Relaxed structures from a DFT study of interstitial N at the coincidence interface of NiAl(110) with O-terminated α-quartz SiO2(0001)

They can include metastable forms and reference structures, such as a clean host or a free molecule. Learned potentials proposed many of the starting structures, and made any amorphous part.

A slab (Al92NNi92O96Si40, net moment 1.6 μB), relaxed in r2SCAN with the first 54 atoms held:
321
Lattice="8.5906 0 0 0 20.2483 0 0 0 36.5" pbc="T T F"
Si 1.721 12.199 15.049
O 2.204 10.683 15.067
Si 1.805 7.101 15.336
Si 5.924 9.851 15.316
Si 1.688 17.089 15.341
Si 6.051 14.707 15.378
Si 6.151 19.43 15.353
Si 1.35 2.234 15.541
Si 5.831 4.633 15.468
O 5.475 0.411 16.125
O 1.165 8.38 16.137
O 6.087 8.532 16.229
O 5.422 11.062 16.289
O 6.557 13.489 16.318
O 2.344 15.921 16.283
O 1.01 3.581 16.354
O 2.326 6.003 16.386
O 5.229 15.69 16.383
O 0.728 17.831 16.438
O 6.41 18.176 16.367
O 6.87 3.853 16.504
Al 2.36 9.73 16.47
O 1.416 0.973 16.603
O 4.889 5.296 16.65
O 1.46 12.817 16.575
Al 8.49 4.444 17.481
Al 3.287 5 17.531
Al 5.874 12.322 17.498
Al 5.809 16.915 17.548
Al 3.006 16.685 17.829
Al 0.069 16.781 17.811
Al 0.117 0.612 17.944
Al 2.833 0.674 17.907
Al 5.644 0.659 17.853
Al 0.334 8.46 17.875
Al 0.188 12.48 17.932
Al 2.891 12.56 17.924
Ni 1.487 14.754 17.912
Al 5.774 8.43 17.958
Ni 4.417 14.513 18.017
Ni 7.367 14.653 18.017
Al 5.869 4.613 18.116
Ni 4.17 10.477 18.078
Ni 1.561 18.764 18.133
Ni 7.201 18.951 18.122
Ni 7.101 2.482 18.219
Ni 1.925 3.15 18.195
Ni 1.363 6.28 18.234
Ni 4.206 18.799 18.171
Ni 4.3 2.659 18.31
Ni 7.466 6.517 18.319
Ni 7.521 10.481 18.267
Ni 2.962 8.428 18.371
Ni 1.549 10.507 18.466
O 3.621 18.617 6.502
O 4.514 12.817 6.594
O 8.096 16.002 6.606
O 0.29 10.15 6.72
O 0.008 0.394 6.843
O 4.613 2.855 6.846
O 8.556 5.292 6.849
O 4.348 7.27 6.87
O 5.252 11.876 7.677
O 0.922 4.362 7.765
O 5.015 16.923 7.787
O 0.911 19.724 7.816
O 5.272 1.83 7.908
O 0.965 9.304 7.917
Si 7.528 16.322 8.05
Si 3.851 18.121 8.015
O 5.216 6.63 8.069
Si 4.05 12.869 8.143
Si 8.335 10.337 8.232
O 6.295 17.475 8.168
Si 8.287 0.369 8.429
Si 4.066 2.82 8.366
Si 8.296 5.201 8.44
Si 3.971 7.627 8.402
O 2.629 12.286 8.58
O 6.917 9.771 8.678
O 6.962 14.954 8.743
O 2.582 17.401 8.698
O 2.62 2.28 8.757
O 7.056 4.423 9.071
O 2.668 7.041 9.105
O 4.365 9.041 9.066
O 0.115 11.643 9.105
O 4.423 14.099 9.107
O 8.555 17.043 9.089
O 4.404 19.228 9.069
O 7.016 19.919 9.058
O 0.128 1.601 9.385
O 4.447 3.98 9.425
O 0.092 6.423 9.421
Si 5.734 9.574 9.749
Si 1.529 12.128 9.747
Si 5.807 14.618 9.796
Si 1.385 17.334 9.763
Si 5.695 19.638 9.929
Si 1.565 2.075 9.953
Si 5.846 4.387 10.13
Si 1.427 6.998 10.13
O 5.403 10.953 10.512
O 1.348 13.518 10.524
O 1.289 18.725 10.61
O 5.352 0.792 10.682
O 1.101 8.477 10.688
O 5.469 15.913 10.69
O 1.327 3.461 10.762
O 5.669 5.838 10.816
O 6.234 8.461 10.814
O 2.006 10.987 10.791
O 6.306 13.433 10.781
O 1.714 16.149 10.815
O 2.147 0.959 10.963
O 5.999 18.515 11.058
O 6.157 3.275 11.268
O 1.823 5.999 11.356
Si 1.654 9.666 11.636
Si 5.829 12.111 11.556
Si 1.589 14.736 11.551
Si 6.063 7.13 11.69
Si 5.787 17.074 11.746
Si 1.777 19.813 11.688
Si 5.725 1.824 11.849
Si 1.515 4.524 11.953
O 3.014 9.156 12.33
O 2.978 14.536 12.372
O 7.461 6.893 12.469
O 7.064 11.63 12.46
O 4.531 12.421 12.477
O 0.285 14.747 12.534
O 3.07 19.316 12.513
O 7.15 16.767 12.577
O 4.381 2.007 12.743
O 0.518 10.003 12.729
O 4.487 17.106 12.73
O 0.58 20.116 12.729
O 6.928 1.28 12.767
O 0.124 4.592 12.814
O 4.872 7.338 12.764
O 2.748 4.113 12.926
Si 3.886 13.626 13.339
Si 3.948 8.472 13.431
Si 8.174 15.881 13.443
Si 8.122 11.023 13.493
Si 3.876 18.369 13.533
Si 8.121 0.66 13.641
Si 8.047 5.869 13.562
Si 3.682 3.058 13.719
O 0.822 16.733 14.042
O 4.851 9.607 14.132
O 5.102 14.36 14.114
O 5.176 19.107 14.118
O 0.359 12.251 14.18
O 0.23 1.899 14.435
O 0.664 6.548 14.374
O 4.873 3.827 14.5
O 2.901 13.115 14.5
O 6.825 5.527 14.576
O 3.068 7.731 14.57
O 7.355 10.218 14.66
O 7.587 19.859 14.744
O 2.796 2.309 14.84
O 7.402 15.331 14.755
O 2.925 17.975 14.787
Ni 7.177 16.691 19.722
Ni 4.483 12.615 19.762
Ni 7.213 12.615 19.824
Ni 1.525 16.648 19.849
Ni 4.453 16.679 19.779
Ni 7.221 0.532 19.933
Al 0.121 14.62 19.901
Al 2.965 14.634 19.871
Al 5.851 14.644 19.898
Ni 1.517 0.438 19.989
Ni 4.359 0.49 19.995
Al 0.157 2.537 19.962
Ni 7.343 4.528 20.017
Ni 4.3 4.555 20.017
Al 5.815 6.527 20.043
Al 2.988 6.611 20.008
Ni 7.273 8.546 20.001
Al 5.836 10.586 19.982
Ni 1.553 12.589 20.018
Al 0.065 18.698 19.986
Al 5.8 18.742 19.989
Al 5.794 2.542 20.129
Ni 1.555 4.576 20.136
Ni 4.52 8.575 20.131
Al 2.917 18.688 20.057
Al 2.915 2.478 20.177
Al 0.158 6.57 20.219
Ni 1.479 8.593 20.248
Al 0.075 10.593 20.235
Al 3.065 10.554 20.167
Ni 1.546 14.63 21.887
Ni 7.242 14.639 21.918
Ni 4.418 14.651 21.895
Al 0.069 16.652 21.898
Al 2.976 16.651 21.903
Al 5.835 16.667 21.909
Al 0.074 0.469 22.005
Al 5.818 0.471 22.029
Ni 7.279 2.492 22.029
Al 0.077 12.636 22.008
Al 3.025 12.628 21.987
Al 5.821 12.629 21.951
Ni 1.489 18.682 22.019
Ni 4.404 18.664 21.987
Ni 7.241 18.685 22.003
Al 2.952 0.457 22.054
Ni 1.484 2.489 22.083
Ni 4.389 2.497 22.092
Al 0.104 4.524 22.11
Al 2.959 4.529 22.117
Al 5.833 4.521 22.063
Ni 4.406 6.536 22.051
Ni 7.241 6.524 22.101
Ni 1.581 6.558 22.15
Al 2.995 8.565 22.134
Al 5.87 8.555 22.109
Ni 1.572 10.611 22.125
Ni 4.458 10.583 22.115
Ni 7.205 10.617 22.106
Al 0.079 8.569 22.163
Al 0.104 14.64 23.944
Al 2.971 14.644 23.941
Ni 1.536 16.664 23.908
Ni 1.505 0.487 24.043
Ni 1.563 12.612 24.008
Ni 7.221 12.622 24.039
Al 5.822 14.652 23.957
Ni 4.406 16.682 23.97
Ni 7.232 16.668 23.993
Al 0.089 18.695 24.02
Al 2.953 18.702 24.008
Al 5.817 18.696 24.027
Ni 4.409 0.498 24.078
Ni 7.242 0.478 24.061
Al 0.075 2.508 24.098
Al 2.954 2.501 24.093
Al 5.84 2.5 24.106
Ni 1.518 4.538 24.143
Ni 4.416 4.518 24.102
Ni 7.258 4.536 24.136
Al 5.826 6.542 24.138
Ni 4.42 8.565 24.126
Al 0.1 10.598 24.092
Al 2.986 10.597 24.098
Al 5.844 10.601 24.123
Ni 4.422 12.617 24.083
Al 0.109 6.548 24.168
Al 2.986 6.546 24.154
Ni 1.538 8.575 24.173
Ni 7.272 8.561 24.169
Ni 4.352 14.679 25.946
Ni 7.288 14.666 25.944
Al 0.174 16.655 25.924
Al 0.101 12.624 25.98
Ni 1.547 14.617 25.966
Al 2.914 16.668 25.96
Ni 4.338 18.687 26.009
Ni 7.284 18.656 26.025
Al 5.827 0.409 26.11
Al 0.1 0.464 26.053
Al 2.947 0.474 26.053
Ni 1.508 2.487 26.079
Al 2.956 4.504 26.099
Al 5.838 4.522 26.143
Al 3.002 8.586 26.135
Al 5.814 8.589 26.137
Ni 1.532 10.588 26.096
Ni 4.41 10.63 26.071
Ni 7.278 10.603 26.102
Al 2.995 12.619 26.097
Al 5.785 16.655 26.085
Ni 1.533 18.702 26.053
Ni 4.402 2.496 26.152
Ni 7.26 2.49 26.151
Al 0.086 4.551 26.168
Ni 1.613 6.545 26.223
Ni 4.396 6.562 26.183
Ni 7.218 6.554 26.181
Al 0.122 8.532 26.203
Al 5.785 12.706 26.199
Ni 7.455 16.642 27.85
Ni 1.482 12.635 27.913
Ni 7.364 12.607 27.933
Ni 4.188 16.571 27.944
Ni 1.546 0.419 27.979
Ni 4.356 0.434 28.035
Ni 7.287 0.476 28.024
Ni 4.333 4.394 28.005
Ni 1.538 4.472 28.018
Ni 4.393 8.754 28.043
Ni 5.87 14.739 27.951
Ni 1.489 16.666 28.03
Ni 5.787 18.514 27.97
Ni 7.258 4.436 28.136
Ni 0.102 6.463 28.149
Ni 1.624 8.588 28.105
Ni 7.235 8.667 28.079
Al 0.078 14.586 28.056
Al 2.987 14.559 28.073
Al 0.057 18.743 28.097
Al 0.139 2.438 28.208
Al 2.924 2.422 28.198
Al 5.815 2.432 28.224
Al 0.135 10.641 28.215
Al 2.95 10.696 28.162
Al 5.859 10.678 28.151
Al 3.02 18.656 28.161
Al 5.884 6.687 28.272
Al 2.99 6.559 28.453
N 4.513 5.865 29.377
Al 5.865 16.7 29.574
Al 5.86 19.956 29.713
Al 0.1 8.051 29.788
Al 5.745 4.65 29.994
Al 8.584 16.662 29.953

A slab (Al92NNi92O96Si40, net moment 2 μB), relaxed in r2SCAN with the first 54 atoms held:
321
Lattice="8.5906 0 0 0 20.2483 0 0 0 36.5" pbc="T T F"
Si 1.721 12.199 15.049
O 2.204 10.683 15.067
Si 1.805 7.101 15.336
Si 5.924 9.851 15.316
Si 1.688 17.089 15.341
Si 6.051 14.707 15.378
Si 6.151 19.43 15.353
Si 1.35 2.234 15.541
Si 5.831 4.633 15.468
O 5.475 0.411 16.125
O 1.165 8.38 16.137
O 6.087 8.532 16.229
O 5.422 11.062 16.289
O 6.557 13.489 16.318
O 2.344 15.921 16.283
O 1.01 3.581 16.354
O 2.326 6.003 16.386
O 5.229 15.69 16.383
O 0.728 17.831 16.438
O 6.41 18.176 16.367
O 6.87 3.853 16.504
Al 2.36 9.73 16.47
O 1.416 0.973 16.603
O 4.889 5.296 16.65
O 1.46 12.817 16.575
Al 8.49 4.444 17.481
Al 3.287 5 17.531
Al 5.874 12.322 17.498
Al 5.809 16.915 17.548
Al 3.006 16.685 17.829
Al 0.069 16.781 17.811
Al 0.117 0.612 17.944
Al 2.833 0.674 17.907
Al 5.644 0.659 17.853
Al 0.334 8.46 17.875
Al 0.188 12.48 17.932
Al 2.891 12.56 17.924
Ni 1.487 14.754 17.912
Al 5.774 8.43 17.958
Ni 4.417 14.513 18.017
Ni 7.367 14.653 18.017
Al 5.869 4.613 18.116
Ni 4.17 10.477 18.078
Ni 1.561 18.764 18.133
Ni 7.201 18.951 18.122
Ni 7.101 2.482 18.219
Ni 1.925 3.15 18.195
Ni 1.363 6.28 18.234
Ni 4.206 18.799 18.171
Ni 4.3 2.659 18.31
Ni 7.466 6.517 18.319
Ni 7.521 10.481 18.267
Ni 2.962 8.428 18.371
Ni 1.549 10.507 18.466
O 3.62 18.62 6.503
O 4.515 12.815 6.594
O 8.091 16.01 6.605
O 0.29 10.149 6.721
O 0.005 0.396 6.842
O 4.612 2.852 6.845
O 8.558 5.291 6.851
O 4.348 7.269 6.87
O 5.251 11.875 7.678
O 0.922 4.361 7.767
O 5.012 16.925 7.789
O 0.909 19.725 7.813
O 5.273 1.828 7.907
O 0.966 9.304 7.917
Si 7.526 16.326 8.05
Si 3.848 18.123 8.016
O 5.217 6.63 8.07
Si 4.051 12.869 8.143
Si 8.336 10.337 8.232
O 6.29 17.477 8.173
Si 8.286 0.369 8.429
Si 4.067 2.817 8.366
Si 8.297 5.2 8.441
Si 3.971 7.627 8.402
O 2.629 12.287 8.579
O 6.917 9.77 8.678
O 6.962 14.956 8.741
O 2.577 17.403 8.696
O 2.621 2.277 8.757
O 7.056 4.423 9.072
O 2.668 7.041 9.104
O 4.365 9.041 9.065
O 0.116 11.643 9.105
O 4.424 14.1 9.106
O 8.551 17.047 9.091
O 4.401 19.227 9.072
O 7.014 19.919 9.058
O 0.128 1.599 9.386
O 4.447 3.978 9.424
O 0.092 6.423 9.422
Si 5.734 9.573 9.749
Si 1.529 12.128 9.748
Si 5.808 14.618 9.794
Si 1.381 17.336 9.763
Si 5.694 19.638 9.93
Si 1.564 2.074 9.953
Si 5.845 4.385 10.13
Si 1.427 6.998 10.13
O 5.404 10.952 10.513
O 1.348 13.518 10.525
O 1.288 18.726 10.611
O 5.351 0.792 10.682
O 1.101 8.477 10.689
O 5.471 15.912 10.691
O 1.327 3.461 10.761
O 5.668 5.837 10.816
O 6.233 8.46 10.813
O 2.007 10.986 10.79
O 6.308 13.432 10.778
O 1.711 16.15 10.814
O 2.146 0.96 10.965
O 6 18.515 11.058
O 6.157 3.274 11.268
O 1.823 5.999 11.356
Si 1.655 9.666 11.636
Si 5.829 12.111 11.555
Si 1.588 14.737 11.551
Si 6.062 7.129 11.69
Si 5.788 17.074 11.746
Si 1.778 19.813 11.69
Si 5.726 1.823 11.849
Si 1.516 4.524 11.953
O 3.014 9.156 12.33
O 2.977 14.538 12.372
O 7.461 6.892 12.468
O 7.064 11.632 12.461
O 4.531 12.423 12.474
O 0.285 14.746 12.534
O 3.071 19.316 12.512
O 7.15 16.767 12.577
O 4.383 2.005 12.744
O 0.517 10.004 12.728
O 4.487 17.105 12.73
O 0.582 20.114 12.732
O 6.93 1.278 12.765
O 0.126 4.592 12.814
O 4.872 7.338 12.763
O 2.749 4.112 12.925
Si 3.886 13.627 13.338
Si 3.948 8.472 13.431
Si 8.174 15.881 13.444
Si 8.121 11.024 13.493
Si 3.877 18.368 13.533
Si 8.122 0.66 13.641
Si 8.047 5.868 13.561
Si 3.683 3.057 13.719
O 0.822 16.733 14.042
O 4.851 9.607 14.132
O 5.101 14.361 14.113
O 5.177 19.107 14.118
O 0.358 12.252 14.18
O 0.23 1.9 14.435
O 0.664 6.549 14.373
O 4.873 3.827 14.499
O 2.901 13.115 14.499
O 6.826 5.526 14.576
O 3.069 7.731 14.57
O 7.354 10.219 14.66
O 7.588 19.859 14.745
O 2.796 2.309 14.84
O 7.402 15.331 14.755
O 2.925 17.975 14.787
Ni 7.176 16.69 19.721
Ni 4.481 12.613 19.77
Ni 7.213 12.614 19.827
Ni 1.524 16.65 19.845
Ni 4.454 16.679 19.776
Ni 7.221 0.532 19.927
Al 0.119 14.62 19.903
Al 2.965 14.636 19.873
Al 5.85 14.644 19.902
Ni 1.517 0.438 19.985
Ni 4.358 0.494 19.991
Al 0.158 2.541 19.962
Ni 7.339 4.529 20.023
Ni 4.299 4.556 20.016
Al 5.81 6.529 20.037
Al 2.989 6.613 20.006
Ni 7.274 8.544 19.994
Al 5.84 10.588 19.985
Ni 1.552 12.591 20.022
Al 0.062 18.699 19.983
Al 5.8 18.743 19.989
Al 5.795 2.545 20.13
Ni 1.558 4.578 20.14
Ni 4.52 8.582 20.127
Al 2.919 18.689 20.055
Al 2.913 2.481 20.178
Al 0.158 6.57 20.217
Ni 1.478 8.594 20.246
Al 0.075 10.595 20.241
Al 3.061 10.557 20.17
Ni 1.545 14.633 21.888
Ni 7.242 14.649 21.926
Ni 4.416 14.657 21.898
Al 0.068 16.657 21.895
Al 2.974 16.653 21.9
Al 5.832 16.674 21.909
Al 0.077 0.476 22
Al 2.944 0.462 22.047
Al 5.823 0.477 22.018
Ni 7.282 2.501 22.029
Ni 4.41 6.537 22.048
Al 0.079 12.641 22.016
Al 3.017 12.633 21.996
Al 5.824 12.64 21.957
Ni 1.486 18.681 22.006
Ni 4.401 18.679 21.994
Ni 7.245 18.698 22.004
Ni 1.483 2.5 22.088
Ni 4.39 2.498 22.093
Al 0.104 4.529 22.115
Al 2.965 4.532 22.124
Al 5.829 4.52 22.071
Ni 7.23 6.521 22.086
Ni 1.589 6.562 22.138
Al 3.003 8.571 22.13
Al 5.868 8.563 22.105
Ni 1.568 10.607 22.139
Ni 4.46 10.599 22.112
Ni 7.207 10.629 22.125
Al 0.073 8.573 22.157
Ni 1.534 16.661 23.904
Ni 1.504 0.497 24.045
Ni 4.404 0.471 24.046
Ni 7.25 0.467 24.049
Ni 1.556 12.608 24.027
Al 0.104 14.642 23.953
Al 2.965 14.645 23.951
Al 5.817 14.662 23.967
Ni 4.391 16.687 23.968
Ni 7.239 16.677 23.983
Al 0.098 18.696 24.013
Al 2.935 18.698 23.998
Al 5.82 18.694 24.02
Al 0.083 2.515 24.102
Al 2.952 2.504 24.093
Al 5.84 2.49 24.099
Ni 4.418 4.504 24.134
Al 3.001 6.545 24.143
Al 5.823 6.543 24.135
Al 0.098 6.555 24.124
Ni 4.426 8.571 24.128
Al 0.096 10.604 24.11
Al 2.994 10.6 24.107
Al 5.836 10.612 24.136
Ni 4.421 12.626 24.077
Ni 7.224 12.639 24.052
Ni 1.527 4.548 24.151
Ni 7.252 4.535 24.156
Ni 1.543 8.577 24.155
Ni 7.258 8.588 24.158
Ni 7.288 14.682 25.942
Al 0.179 16.657 25.922
Al 2.945 0.478 26.039
Al 0.084 12.622 26.021
Ni 1.532 14.603 25.992
Ni 4.343 14.684 25.959
Al 2.909 16.668 25.981
Ni 4.316 18.694 25.976
Ni 7.303 18.664 26.006
Al 5.827 0.412 26.096
Al 0.103 0.481 26.055
Ni 1.531 2.501 26.102
Ni 4.397 2.477 26.112
Ni 7.255 2.489 26.119
Al 2.974 4.513 26.144
Ni 1.565 6.556 26.122
Ni 7.249 6.554 26.133
Al 2.993 8.58 26.131
Al 5.823 8.574 26.143
Ni 1.545 10.595 26.099
Ni 4.414 10.614 26.111
Ni 7.256 10.63 26.139
Al 3.011 12.616 26.096
Al 5.77 16.659 26.058
Ni 1.532 18.711 26.062
Al 0.105 4.542 26.183
Al 5.822 4.518 26.179
Ni 4.4 6.547 26.198
Al 0.109 8.551 26.173
Al 5.792 12.705 26.192
Ni 7.409 16.737 27.806
Ni 1.531 12.608 27.909
Ni 5.77 18.589 27.906
Ni 1.563 0.453 27.984
Ni 4.335 0.482 28.008
Ni 7.293 0.491 28.021
Ni 5.918 14.697 28.036
Ni 4.247 16.57 27.953
Ni 1.569 4.462 28.065
Ni 0.122 6.445 28.106
Ni 1.579 8.597 28.084
Ni 4.376 8.622 28.075
Ni 7.266 8.6 28.089
Ni 7.31 12.557 28.062
Al 0.183 14.626 28.082
Al 3.014 14.574 28.081
Ni 1.468 16.69 28.058
Al 0.069 18.772 28.105
Al 5.816 2.446 28.162
Al 0.12 2.463 28.221
Al 2.966 2.482 28.235
Ni 7.253 4.468 28.154
Ni 4.367 4.558 28.163
Al 5.903 6.62 28.22
Al 0.142 10.603 28.198
Al 2.961 10.641 28.179
Al 5.851 10.561 28.156
Al 3.045 18.664 28.153
Al 2.878 6.554 28.27
N 7.237 14.059 29.034
Al 5.865 16.951 29.622
Al 5.818 19.991 29.694
Al 0.126 7.96 29.802
Al 8.496 16.597 29.942
Al 5.826 4.524 29.999

A slab (Al92NNi92O96Si40, net moment 0.4 μB), relaxed in r2SCAN with the first 54 atoms held:
321
Lattice="8.5906 0 0 0 20.2483 0 0 0 36.5" pbc="T T F"
Si 1.721 12.199 15.049
O 2.204 10.683 15.067
Si 1.805 7.101 15.336
Si 5.924 9.851 15.316
Si 1.688 17.089 15.341
Si 6.051 14.707 15.378
Si 6.151 19.43 15.353
Si 1.35 2.234 15.541
Si 5.831 4.633 15.468
O 5.475 0.411 16.125
O 1.165 8.38 16.137
O 6.087 8.532 16.229
O 5.422 11.062 16.289
O 6.557 13.489 16.318
O 2.344 15.921 16.283
O 1.01 3.581 16.354
O 2.326 6.003 16.386
O 5.229 15.69 16.383
O 0.728 17.831 16.438
O 6.41 18.176 16.367
O 6.87 3.853 16.504
Al 2.36 9.73 16.47
O 1.416 0.973 16.603
O 4.889 5.296 16.65
O 1.46 12.817 16.575
Al 8.49 4.444 17.481
Al 3.287 5 17.531
Al 5.874 12.322 17.498
Al 5.809 16.915 17.548
Al 3.006 16.685 17.829
Al 0.069 16.781 17.811
Al 0.117 0.612 17.944
Al 2.833 0.674 17.907
Al 5.644 0.659 17.853
Al 0.334 8.46 17.875
Al 0.188 12.48 17.932
Al 2.891 12.56 17.924
Ni 1.487 14.754 17.912
Al 5.774 8.43 17.958
Ni 4.417 14.513 18.017
Ni 7.367 14.653 18.017
Al 5.869 4.613 18.116
Ni 4.17 10.477 18.078
Ni 1.561 18.764 18.133
Ni 7.201 18.951 18.122
Ni 7.101 2.482 18.219
Ni 1.925 3.15 18.195
Ni 1.363 6.28 18.234
Ni 4.206 18.799 18.171
Ni 4.3 2.659 18.31
Ni 7.466 6.517 18.319
Ni 7.521 10.481 18.267
Ni 2.962 8.428 18.371
Ni 1.549 10.507 18.466
O 6.735 17.755 4.694
N 6.63 17.87 5.801
O 4.529 12.899 6.601
O 7.408 16.598 6.574
O 4.127 18.056 6.607
O 8.084 0.668 6.741
O 0.258 10.115 6.696
O 8.501 5.254 6.846
O 4.657 2.813 6.899
O 4.331 7.254 6.868
O 0.559 19.878 7.375
O 5.282 11.954 7.67
O 0.879 4.328 7.752
O 0.94 9.275 7.892
O 5.287 1.796 7.981
O 5.198 6.598 8.058
Si 8.343 10.343 8.217
Si 4.103 12.962 8.162
Si 7.203 16.607 8.17
Si 4.222 17.94 8.192
Si 8.111 0.423 8.339
Si 4.064 2.784 8.404
Si 8.268 5.175 8.442
Si 3.969 7.611 8.404
O 5.713 17.248 8.527
O 2.688 12.386 8.62
O 2.6 2.261 8.749
O 6.917 9.821 8.694
O 7.064 15.102 8.825
O 2.797 17.292 8.753
O 8.568 17.217 8.889
O 0.171 11.659 9.047
O 7.033 4.405 9.095
O 2.66 7.041 9.108
O 4.383 9.023 9.059
O 4.515 14.209 9.088
O 4.359 19.302 9.112
O 6.993 19.832 9.098
O 0.11 1.538 9.351
O 0.083 6.404 9.406
O 4.428 3.948 9.463
Si 1.424 17.325 9.633
Si 1.564 12.119 9.747
Si 5.739 9.568 9.758
Si 5.908 14.636 9.835
Si 1.529 2.04 9.933
Si 5.657 19.651 9.988
Si 1.414 6.972 10.128
Si 5.825 4.383 10.158
O 1.359 18.7 10.522
O 5.377 10.916 10.559
O 1.337 13.442 10.615
O 5.379 0.827 10.708
O 1.269 3.425 10.744
O 1.08 8.439 10.71
O 2.041 10.918 10.715
O 6.403 13.338 10.661
O 1.56 16.088 10.676
O 5.639 5.846 10.811
O 6.262 8.444 10.797
O 5.556 15.794 10.9
O 2.124 0.947 10.957
O 5.931 18.505 11.106
O 6.147 3.302 11.321
O 1.812 5.954 11.335
Si 5.819 12.125 11.536
Si 1.518 14.747 11.539
Si 1.64 9.654 11.62
Si 1.771 19.777 11.644
Si 6.062 7.128 11.688
Si 5.777 17.076 11.837
Si 5.738 1.841 11.891
Si 1.494 4.483 11.938
O 2.981 9.154 12.354
O 4.494 12.562 12.358
O 2.895 14.64 12.407
O 7.458 6.869 12.462
O 6.99 11.668 12.531
O 0.199 14.781 12.501
O 3.051 19.309 12.508
O 0.486 10.062 12.67
O 7.147 16.883 12.687
O 0.544 20.049 12.671
O 6.95 1.29 12.784
O 4.393 1.982 12.785
O 0.121 4.573 12.824
O 4.872 7.361 12.756
O 4.455 17.098 12.785
O 2.736 4.066 12.894
Si 3.85 13.7 13.311
Si 3.942 8.481 13.438
Si 8.1 11.043 13.498
Si 8.16 15.911 13.464
Si 8.142 0.625 13.623
Si 8.051 5.859 13.563
Si 3.856 18.388 13.553
Si 3.681 3.054 13.728
O 0.85 16.711 14.036
O 4.846 9.62 14.131
O 5.085 14.38 14.115
O 5.165 19.126 14.119
O 0.348 12.256 14.193
O 0.28 1.86 14.401
O 0.674 6.551 14.358
O 4.869 3.857 14.479
O 2.893 13.105 14.461
O 6.835 5.529 14.587
O 3.078 7.729 14.581
O 7.362 10.2 14.659
O 7.592 19.847 14.74
O 7.407 15.331 14.771
O 2.908 18.012 14.812
O 2.812 2.329 14.873
Ni 7.176 16.691 19.719
Ni 4.481 12.614 19.768
Ni 7.213 12.614 19.827
Ni 1.525 16.65 19.847
Ni 4.454 16.679 19.778
Ni 7.221 0.533 19.927
Al 0.119 14.621 19.903
Al 2.965 14.636 19.872
Al 5.851 14.645 19.901
Ni 1.516 0.437 19.987
Ni 4.359 0.493 19.993
Al 0.157 2.54 19.962
Ni 7.338 4.529 20.027
Ni 4.3 4.555 20.019
Al 5.812 6.528 20.04
Al 2.989 6.612 20.007
Ni 7.273 8.547 19.996
Al 5.837 10.588 19.98
Ni 1.553 12.592 20.019
Al 0.062 18.698 19.987
Al 5.801 18.742 19.992
Al 5.795 2.545 20.131
Ni 1.557 4.577 20.139
Ni 4.518 8.579 20.127
Al 2.919 18.689 20.058
Al 2.914 2.48 20.177
Al 0.156 6.569 20.218
Ni 1.479 8.593 20.245
Al 0.077 10.595 20.238
Al 3.061 10.557 20.168
Ni 1.545 14.634 21.886
Ni 7.24 14.642 21.923
Ni 4.417 14.657 21.896
Al 0.066 16.654 21.898
Al 2.978 16.655 21.904
Al 5.835 16.673 21.911
Al 0.077 0.474 22.003
Al 2.945 0.46 22.049
Al 5.823 0.475 22.02
Ni 7.282 2.498 22.03
Al 0.079 12.638 22.012
Al 3.019 12.633 21.993
Al 5.82 12.635 21.954
Ni 1.487 18.678 22.015
Ni 4.404 18.68 21.999
Ni 7.245 18.695 22.012
Ni 1.484 2.496 22.087
Ni 4.389 2.499 22.094
Al 0.104 4.527 22.117
Al 2.964 4.531 22.124
Al 5.829 4.521 22.073
Ni 4.408 6.539 22.053
Ni 7.231 6.524 22.096
Ni 1.588 6.558 22.138
Al 2.998 8.569 22.13
Al 5.865 8.561 22.103
Ni 1.572 10.608 22.134
Ni 4.456 10.596 22.108
Ni 7.202 10.621 22.108
Al 0.077 8.571 22.155
Al 0.104 14.641 23.947
Al 2.97 14.646 23.944
Ni 1.535 16.662 23.904
Ni 1.508 0.492 24.047
Ni 7.249 0.472 24.047
Ni 1.563 12.61 24.022
Ni 7.218 12.628 24.041
Al 5.819 14.656 23.961
Ni 4.405 16.685 23.975
Ni 7.234 16.669 23.998
Al 0.094 18.695 24.022
Al 2.946 18.699 24.006
Al 5.822 18.693 24.031
Ni 4.405 0.474 24.05
Al 0.086 2.514 24.103
Al 2.952 2.503 24.095
Al 5.841 2.491 24.099
Ni 4.416 4.504 24.134
Al 2.997 6.545 24.146
Al 5.82 6.541 24.139
Al 0.101 6.551 24.128
Ni 4.42 8.568 24.126
Ni 7.261 8.573 24.148
Al 0.095 10.603 24.095
Al 2.988 10.598 24.104
Al 5.836 10.606 24.125
Ni 4.419 12.621 24.089
Ni 1.528 4.544 24.154
Ni 7.252 4.533 24.159
Ni 1.538 8.578 24.16
Ni 7.285 14.671 25.95
Al 0.177 16.659 25.926
Al 2.95 0.48 26.048
Al 0.095 12.628 25.99
Ni 1.546 14.619 25.97
Ni 4.352 14.683 25.952
Al 2.912 16.674 25.96
Ni 4.333 18.693 26.006
Ni 7.295 18.659 26.026
Al 5.831 0.411 26.099
Al 0.102 0.482 26.055
Ni 1.532 2.505 26.105
Ni 4.4 2.479 26.113
Ni 7.255 2.495 26.116
Al 2.975 4.517 26.148
Ni 1.567 6.563 26.127
Ni 7.243 6.555 26.135
Al 2.99 8.586 26.135
Al 5.819 8.584 26.138
Ni 1.528 10.597 26.1
Ni 4.408 10.612 26.088
Ni 7.263 10.612 26.102
Al 2.997 12.619 26.109
Al 5.785 16.663 26.091
Ni 1.532 18.717 26.057
Al 0.106 4.548 26.186
Al 5.819 4.524 26.182
Ni 4.399 6.555 26.2
Al 0.102 8.551 26.181
Al 5.779 12.707 26.202
Ni 1.482 12.641 27.923
Ni 7.35 12.617 27.94
Ni 4.183 16.592 27.947
Ni 7.459 16.663 27.854
Ni 1.557 0.464 27.983
Ni 4.353 0.475 28.019
Ni 7.292 0.496 28.017
Ni 5.869 14.759 27.954
Ni 1.492 16.684 28.031
Ni 5.787 18.538 27.963
Ni 1.571 4.481 28.069
Ni 0.118 6.472 28.104
Ni 1.572 8.635 28.087
Ni 4.386 8.666 28.071
Ni 7.242 8.654 28.087
Al 0.075 14.596 28.059
Al 2.984 14.576 28.075
Al 0.068 18.77 28.1
Al 0.119 2.476 28.22
Al 2.968 2.487 28.233
Al 5.819 2.458 28.162
Ni 7.252 4.486 28.154
Ni 4.364 4.573 28.167
Al 5.904 6.65 28.223
Al 0.115 10.657 28.215
Al 2.956 10.678 28.161
Al 5.845 10.652 28.152
Al 3.023 18.685 28.162
Al 2.879 6.585 28.27
Al 5.863 16.728 29.57
Al 5.846 19.989 29.698
Al 0.102 7.996 29.79
Al 5.827 4.546 29.997
Al 8.588 16.682 29.951
